Computed properties of SrGaScS4 (P4/nbm)

This crystal was modelled from SrGaAlSe4 (P4/nbm; itself a constructed crystal) by replacing Se by S, then replacing Al by Sc.

Method
r2SCAN: meta-GGA DFT, gave the structure
HSE06: hybrid DFT, relaxed for itself
PBEsol: plane-wave DFT, relaxed for itself

Computing times, on virtual CPUs of a shared AMD EPYC server
Method | k-points | One run
r2SCAN | 4×4×5 | 81 s on 1 CPU
PBEsol | 4×4×5 | 43 s on 1 CPU
r2SCAN+D3(BJ)-ATM+SOC | 4×4×5 | 54 s on 2 CPUs
r2SCAN0 | 2×2×3 | 95 s on 1 CPU
HSE06 | 2×2×3 | 67 s on 1 CPU
One run is the wall time to compute the 14-atom cell from scratch, at fixed geometry with those k-points, plus any analysis of its bands, orbitals and charges, which differs between methods. Semilocal runs correct the energies, forces and stresses of r2SCAN0 and HSE06 for a coarse k-mesh, and a single run's time leaves them out.

The formation energy's elemental references include the S8 molecule. The HSE06 k-mesh is coarse, which can put its gap about 0.05 eV off.

Structure
Tetragonal, P4/nbm (No. 125, origin choice 1), with a = 7.580 Å, c = 6.075 Å
Sc 2c (0, 1/2, 0)
Ga 2d (0, 1/2, 1/2)
S 8m (0.169, 0.331, 0.260)
Sr 2a (0, 0, 0)

Ga has 4 S at 2.33 Å.

Properties
Property | Method and value
Band gap (eV) | r2SCAN gives 3.07, HSE06 gives 3.67, PBEsol gives 2.58
Formation energy (eV/atom) | r2SCAN gives −1.681, HSE06 gives −1.606, PBEsol gives −1.470
Volume per atom (Å³) | r2SCAN gives 24.93, HSE06 gives 25.04, PBEsol gives 23.82
Mean static permittivity | r2SCAN gives 10.4, PBEsol gives 11.0
Bulk modulus (GPa) | HSE06 gives 34, PBEsol gives 37
Harmonic-mean electron mass (m_e) | r2SCAN gives 0.344, HSE06 gives 0.306, PBEsol gives 0.305

In r2SCAN the gap is direct; the valence edge is mainly S p. r2SCAN0 typically makes a semiconductor's gap 0.7 eV too wide. The hybrid r2SCAN0 in a DFT program disagrees on the band gap, giving 4.75 eV.

Stability
At 0 K, r2SCAN finds no imaginary vibration at the zone centre.